Relaxed structures from a DFT study of Al(C2H5)2 adsorbed on Al-terminated RuAl(100)

They can include metastable forms and reference structures, such as a clean host or a free molecule. Learned potentials proposed many of the starting structures, and made any amorphous part.

A slab (Al49C4H10Ru36), relaxed in rev-vdW-DF2 with the first 48 atoms held:
99
Lattice="10.7907 0 0 -4.1503 9.9606 0 0 0 27.5" pbc="T T F"
Al 0 0 6
Al 4.15 0.83 6
Al 8.3 1.66 6
Al 1.66 2.49 6
Al 5.81 3.32 6
Al -0.83 4.15 6
Al 3.32 4.98 6
Al 7.471 5.81 6
Al 0.83 6.64 6
Al 4.98 7.471 6
Al -1.66 8.3 6
Al 2.49 9.131 6
Ru 2.075 0.415 7.496
Ru 6.225 1.245 7.496
Ru -0.415 2.075 7.496
Ru 3.735 2.905 7.496
Ru 7.886 3.735 7.496
Ru 1.245 4.565 7.496
Ru 5.395 5.395 7.496
Ru -1.245 6.225 7.496
Ru 2.905 7.056 7.496
Ru 7.055 7.886 7.496
Ru 0.415 8.716 7.496
Ru 4.565 9.546 7.496
Al 0 0 8.993
Al 4.15 0.83 8.993
Al 8.3 1.66 8.993
Al 1.66 2.49 8.993
Al 5.81 3.32 8.993
Al -0.83 4.15 8.993
Al 3.32 4.98 8.993
Al 7.471 5.81 8.993
Al 0.83 6.64 8.993
Al 4.98 7.471 8.993
Al -1.66 8.3 8.993
Al 2.49 9.131 8.993
Ru 2.075 0.415 10.489
Ru 6.225 1.245 10.489
Ru -0.415 2.075 10.489
Ru 3.735 2.905 10.489
Ru 7.886 3.735 10.489
Ru 1.245 4.565 10.489
Ru 5.395 5.395 10.489
Ru -1.245 6.225 10.489
Ru 2.905 7.056 10.489
Ru 7.055 7.886 10.489
Ru 0.415 8.716 10.489
Ru 4.565 9.546 10.489
Al 8.302 1.647 11.948
Al 4.15 0.826 11.961
Al 1.665 2.483 11.959
Al 5.808 3.319 11.954
Al -0.831 4.172 11.953
Al 3.318 4.977 11.954
Al 7.467 5.837 11.988
Al 0.819 6.64 11.955
Al 5.008 7.472 11.979
Al -1.683 8.3 12
Al 2.488 9.133 11.954
Al -4.138 9.936 11.991
Ru 2.078 0.397 13.531
Ru 6.236 1.246 13.52
Ru -0.421 2.104 13.492
Ru 3.737 2.907 13.51
Ru 7.892 3.709 13.496
Ru 1.243 4.56 13.526
Ru 5.398 5.399 13.511
Ru -1.257 6.252 13.524
Ru 2.889 7.049 13.494
Ru 0.427 8.718 13.532
Ru 4.575 9.532 13.502
Ru 7.064 7.892 13.962
Al -0.036 0.169 14.843
Al 4.16 0.847 14.773
Al 8.304 1.638 14.779
Al 1.669 2.479 14.771
Al 5.804 3.319 14.776
Al -0.834 4.18 14.776
Al 3.323 4.973 14.777
Al 7.497 5.655 14.826
Al 0.831 6.623 14.769
Al 4.841 7.436 14.813
Al 2.5 9.137 14.778
Al -1.492 8.341 14.951
Al 7.222 7.949 16.459
H -0.656 8.155 16.974
C -1.696 8.296 17.337
H 2.636 0.506 17.492
H 4.953 7.656 17.671
H 6.03 5.358 17.827
H -1.804 7.417 18.007
C 6.008 7.548 17.993
C -1.743 9.605 18.142
C 6.221 6.141 18.58
H -2.74 9.792 18.572
H 6.144 8.312 18.779
H 7.254 5.998 18.939
H -1.021 9.611 18.975
H 5.553 5.94 19.434

A slab (Al49C4H10Ru36), relaxed in rev-vdW-DF2 with the first 48 atoms held:
99
Lattice="10.7907 0 0 -4.1503 9.9606 0 0 0 27.5" pbc="T T F"
Al 0 0 6
Al 4.15 0.83 6
Al 8.3 1.66 6
Al 1.66 2.49 6
Al 5.81 3.32 6
Al -0.83 4.15 6
Al 3.32 4.98 6
Al 7.471 5.81 6
Al 0.83 6.64 6
Al 4.98 7.471 6
Al -1.66 8.3 6
Al 2.49 9.131 6
Ru 2.075 0.415 7.496
Ru 6.225 1.245 7.496
Ru -0.415 2.075 7.496
Ru 3.735 2.905 7.496
Ru 7.886 3.735 7.496
Ru 1.245 4.565 7.496
Ru 5.395 5.395 7.496
Ru -1.245 6.225 7.496
Ru 2.905 7.056 7.496
Ru 7.055 7.886 7.496
Ru 0.415 8.716 7.496
Ru 4.565 9.546 7.496
Al 0 0 8.993
Al 4.15 0.83 8.993
Al 8.3 1.66 8.993
Al 1.66 2.49 8.993
Al 5.81 3.32 8.993
Al -0.83 4.15 8.993
Al 3.32 4.98 8.993
Al 7.471 5.81 8.993
Al 0.83 6.64 8.993
Al 4.98 7.471 8.993
Al -1.66 8.3 8.993
Al 2.49 9.131 8.993
Ru 2.075 0.415 10.489
Ru 6.225 1.245 10.489
Ru -0.415 2.075 10.489
Ru 3.735 2.905 10.489
Ru 7.886 3.735 10.489
Ru 1.245 4.565 10.489
Ru 5.395 5.395 10.489
Ru -1.245 6.225 10.489
Ru 2.905 7.056 10.489
Ru 7.055 7.886 10.489
Ru 0.415 8.716 10.489
Ru 4.565 9.546 10.489
Al 4.982 7.458 11.947
Al 0 0.022 11.953
Al 4.148 0.827 11.953
Al 8.298 1.687 11.99
Al 1.648 2.49 11.954
Al 5.838 3.322 11.979
Al -0.854 4.15 12.001
Al 3.318 4.983 11.953
Al 7.484 5.787 11.99
Al 0.83 6.637 11.96
Al -1.655 8.293 11.959
Al 2.488 9.13 11.954
Ru 2.074 0.41 13.526
Ru 6.229 1.25 13.509
Ru -0.43 2.103 13.525
Ru 3.719 2.899 13.492
Ru 1.257 4.567 13.53
Ru 5.407 5.382 13.5
Ru -1.242 6.206 13.534
Ru 2.915 7.058 13.519
Ru 7.049 7.915 13.494
Ru 0.417 8.718 13.509
Ru 4.571 9.521 13.496
Ru 7.894 3.739 13.989
Al -0.003 0.032 14.775
Al 4.155 0.823 14.777
Al 8.327 1.496 14.843
Al 1.66 2.472 14.767
Al 5.665 3.286 14.816
Al 3.33 4.987 14.775
Al 7.435 5.979 14.835
Al 0.841 6.657 14.773
Al 4.983 7.447 14.777
Al -1.65 8.29 14.772
Al 2.483 9.131 14.777
Al -0.657 4.191 14.958
Al 8.071 3.784 16.482
H 0.216 4.019 16.947
C -0.822 4.126 17.328
H -0.768 6.301 17.532
H 5.352 5.137 17.574
H 6.181 2.744 17.872
H -0.904 3.226 17.971
C 6.852 3.605 18.058
C -0.884 5.41 18.171
C 6.002 4.839 18.413
H -1.849 5.516 18.692
H 6.628 5.713 18.654
H 7.468 3.309 18.927
H -0.094 5.444 18.94
H 5.349 4.655 19.283

A slab (Al49C4H10Ru36), relaxed in rev-vdW-DF2 with the first 48 atoms held:
99
Lattice="10.7907 0 0 -4.1503 9.9606 0 0 0 27.5" pbc="T T F"
Al 0 0 6
Al 4.15 0.83 6
Al 8.3 1.66 6
Al 1.66 2.49 6
Al 5.81 3.32 6
Al -0.83 4.15 6
Al 3.32 4.98 6
Al 7.471 5.81 6
Al 0.83 6.64 6
Al 4.98 7.471 6
Al -1.66 8.3 6
Al 2.49 9.131 6
Ru 2.075 0.415 7.496
Ru 6.225 1.245 7.496
Ru -0.415 2.075 7.496
Ru 3.735 2.905 7.496
Ru 7.886 3.735 7.496
Ru 1.245 4.565 7.496
Ru 5.395 5.395 7.496
Ru -1.245 6.225 7.496
Ru 2.905 7.056 7.496
Ru 7.055 7.886 7.496
Ru 0.415 8.716 7.496
Ru 4.565 9.546 7.496
Al 0 0 8.993
Al 4.15 0.83 8.993
Al 8.3 1.66 8.993
Al 1.66 2.49 8.993
Al 5.81 3.32 8.993
Al -0.83 4.15 8.993
Al 3.32 4.98 8.993
Al 7.471 5.81 8.993
Al 0.83 6.64 8.993
Al 4.98 7.471 8.993
Al -1.66 8.3 8.993
Al 2.49 9.131 8.993
Ru 2.075 0.415 10.489
Ru 6.225 1.245 10.489
Ru -0.415 2.075 10.489
Ru 3.735 2.905 10.489
Ru 7.886 3.735 10.489
Ru 1.245 4.565 10.489
Ru 5.395 5.395 10.489
Ru -1.245 6.225 10.489
Ru 2.905 7.056 10.489
Ru 7.055 7.886 10.489
Ru 0.415 8.716 10.489
Ru 4.565 9.546 10.489
Al -1.658 8.286 11.946
Al 10.788 0 11.954
Al 4.152 0.851 11.953
Al 8.296 1.658 11.954
Al 1.657 2.517 11.99
Al 5.799 3.319 11.956
Al -0.803 4.153 11.979
Al 3.297 4.981 12.001
Al 7.469 5.813 11.955
Al 0.843 6.616 11.989
Al 4.98 7.467 11.96
Al 2.494 9.125 11.96
Ru 2.081 0.389 13.492
Ru 6.223 1.242 13.531
Ru -0.413 2.081 13.51
Ru 3.721 2.932 13.521
Ru 7.868 3.729 13.495
Ru 5.408 5.398 13.531
Ru -1.234 6.213 13.504
Ru 2.91 7.039 13.535
Ru 7.067 7.888 13.519
Ru 0.409 8.744 13.494
Ru 4.567 9.551 13.507
Ru 1.256 4.565 13.964
Al 10.784 0.002 14.775
Al 4.145 0.859 14.773
Al 8.304 1.655 14.779
Al 1.686 2.322 14.844
Al 5.807 3.308 14.774
Al -0.971 4.12 14.814
Al 7.48 5.817 14.778
Al 0.8 6.799 14.825
Al 4.992 7.493 14.767
Al -1.656 8.279 14.777
Al 2.5 9.121 14.775
Al 3.491 5.017 14.953
Al 1.427 4.579 16.459
H 4.205 5.51 16.974
C 3.297 4.979 17.33
H 4.293 3.042 17.487
H -0.77 3.99 17.692
H -0.659 6.527 17.821
C 0.163 4.499 18.003
H 2.855 5.747 17.998
C 3.752 3.751 18.135
H 2.901 3.198 18.565
C -0.177 5.885 18.578
H 0.588 3.853 18.793
H 0.723 6.418 18.927
H 4.42 4.021 18.969
H -0.866 5.822 19.437

A slab (Al49C4H10Ru36), relaxed in rev-vdW-DF2 with the first 48 atoms held:
99
Lattice="10.7907 0 0 -4.1503 9.9606 0 0 0 27.5" pbc="T T F"
Al 0 0 6
Al 4.15 0.83 6
Al 8.3 1.66 6
Al 1.66 2.49 6
Al 5.81 3.32 6
Al -0.83 4.15 6
Al 3.32 4.98 6
Al 7.471 5.81 6
Al 0.83 6.64 6
Al 4.98 7.471 6
Al -1.66 8.3 6
Al 2.49 9.131 6
Ru 2.075 0.415 7.496
Ru 6.225 1.245 7.496
Ru -0.415 2.075 7.496
Ru 3.735 2.905 7.496
Ru 7.886 3.735 7.496
Ru 1.245 4.565 7.496
Ru 5.395 5.395 7.496
Ru -1.245 6.225 7.496
Ru 2.905 7.056 7.496
Ru 7.055 7.886 7.496
Ru 0.415 8.716 7.496
Ru 4.565 9.546 7.496
Al 0 0 8.993
Al 4.15 0.83 8.993
Al 8.3 1.66 8.993
Al 1.66 2.49 8.993
Al 5.81 3.32 8.993
Al -0.83 4.15 8.993
Al 3.32 4.98 8.993
Al 7.471 5.81 8.993
Al 0.83 6.64 8.993
Al 4.98 7.471 8.993
Al -1.66 8.3 8.993
Al 2.49 9.131 8.993
Ru 2.075 0.415 10.489
Ru 6.225 1.245 10.489
Ru -0.415 2.075 10.489
Ru 3.735 2.905 10.489
Ru 7.886 3.735 10.489
Ru 1.245 4.565 10.489
Ru 5.395 5.395 10.489
Ru -1.245 6.225 10.489
Ru 2.905 7.056 10.489
Ru 7.055 7.886 10.489
Ru 0.415 8.716 10.489
Ru 4.565 9.546 10.489
Al -1.674 8.298 11.948
Al 10.764 0.003 11.994
Al 4.172 0.837 11.954
Al 8.309 1.636 12.005
Al 1.65 2.49 11.958
Al 5.815 3.306 11.953
Al -0.833 4.147 11.958
Al 3.318 4.979 11.952
Al 7.473 5.812 11.952
Al 0.832 6.64 11.954
Al 4.971 7.497 11.979
Al 2.516 9.139 11.993
Ru 2.104 0.42 13.496
Ru 6.259 1.242 13.534
Ru -0.435 2.067 13.535
Ru 3.73 2.899 13.519
Ru 7.883 3.748 13.522
Ru 1.246 4.568 13.505
Ru 5.395 5.379 13.486
Ru -1.247 6.237 13.516
Ru 2.909 7.063 13.516
Ru 7.037 7.893 13.506
Ru 0.389 8.712 13.497
Ru 4.567 9.558 14.027
Al 4.181 0.84 14.776
Al 1.646 2.497 14.77
Al 5.791 3.32 14.762
Al -0.818 4.168 14.764
Al 3.313 4.977 14.77
Al 7.473 5.817 14.77
Al 0.832 6.632 14.776
Al 5.006 7.32 14.817
Al -1.682 8.293 14.78
Al 2.325 9.089 14.845
Al 0.176 0.033 14.855
Al 8.271 1.858 14.975
Al 4.529 9.787 16.498
H 7.706 2.652 16.966
C 8.286 1.766 17.295
H -0.656 2.921 17.416
H 4.638 6.682 17.383
H 6.249 7.325 17.767
H 7.564 1.288 17.988
C 9.522 2.267 18.059
C 5.198 7.314 18.099
C 4.612 8.726 18.186
H 10.183 1.445 18.379
H 3.569 8.676 18.554
H 5.157 9.315 18.944
H 9.251 2.841 18.961
H 5.165 6.779 19.063

A slab (Al49C4H10Ru36), relaxed in rev-vdW-DF2 with the first 48 atoms held:
99
Lattice="10.7907 0 0 -4.1503 9.9606 0 0 0 27.5" pbc="T T F"
Al 0 0 6
Al 4.15 0.83 6
Al 8.3 1.66 6
Al 1.66 2.49 6
Al 5.81 3.32 6
Al -0.83 4.15 6
Al 3.32 4.98 6
Al 7.471 5.81 6
Al 0.83 6.64 6
Al 4.98 7.471 6
Al -1.66 8.3 6
Al 2.49 9.131 6
Ru 2.075 0.415 7.496
Ru 6.225 1.245 7.496
Ru -0.415 2.075 7.496
Ru 3.735 2.905 7.496
Ru 7.886 3.735 7.496
Ru 1.245 4.565 7.496
Ru 5.395 5.395 7.496
Ru -1.245 6.225 7.496
Ru 2.905 7.056 7.496
Ru 7.055 7.886 7.496
Ru 0.415 8.716 7.496
Ru 4.565 9.546 7.496
Al 0 0 8.993
Al 4.15 0.83 8.993
Al 8.3 1.66 8.993
Al 1.66 2.49 8.993
Al 5.81 3.32 8.993
Al -0.83 4.15 8.993
Al 3.32 4.98 8.993
Al 7.471 5.81 8.993
Al 0.83 6.64 8.993
Al 4.98 7.471 8.993
Al -1.66 8.3 8.993
Al 2.49 9.131 8.993
Ru 2.075 0.415 10.489
Ru 6.225 1.245 10.489
Ru -0.415 2.075 10.489
Ru 3.735 2.905 10.489
Ru 7.886 3.735 10.489
Ru 1.245 4.565 10.489
Ru 5.395 5.395 10.489
Ru -1.245 6.225 10.489
Ru 2.905 7.056 10.489
Ru 7.055 7.886 10.489
Ru 0.415 8.716 10.489
Ru 4.565 9.546 10.489
Al 8.302 1.647 11.948
Al 4.15 0.826 11.961
Al 1.665 2.482 11.959
Al 5.808 3.319 11.954
Al -0.831 4.172 11.953
Al 3.318 4.977 11.954
Al 7.467 5.837 11.988
Al 0.819 6.64 11.955
Al 5.008 7.472 11.979
Al -1.683 8.3 12
Al 2.488 9.133 11.954
Al -4.138 9.936 11.991
Ru 2.078 0.396 13.531
Ru 6.236 1.246 13.52
Ru -0.421 2.104 13.492
Ru 3.737 2.907 13.51
Ru 7.892 3.709 13.496
Ru 1.243 4.56 13.526
Ru 5.398 5.399 13.511
Ru -1.257 6.252 13.524
Ru 2.889 7.049 13.494
Ru 0.427 8.718 13.533
Ru 4.576 9.532 13.502
Ru 7.064 7.892 13.962
Al -0.037 0.168 14.843
Al 4.16 0.847 14.773
Al 8.304 1.638 14.779
Al 1.669 2.479 14.771
Al 5.804 3.319 14.776
Al -0.834 4.18 14.776
Al 3.323 4.973 14.777
Al 7.498 5.654 14.825
Al 0.831 6.623 14.769
Al 4.84 7.435 14.813
Al 2.5 9.137 14.778
Al -1.492 8.341 14.952
Al 7.223 7.947 16.459
H -0.653 8.156 16.976
C -1.694 8.296 17.335
H 2.633 0.506 17.489
H 4.958 7.652 17.675
H 6.029 5.353 17.817
H -1.805 7.418 18.005
C 6.013 7.541 17.994
C -1.745 9.605 18.139
C 6.224 6.131 18.574
H -2.743 9.79 18.569
H 6.152 8.302 18.783
H 7.257 5.984 18.929
H -1.024 9.613 18.973
H 5.558 5.928 19.428
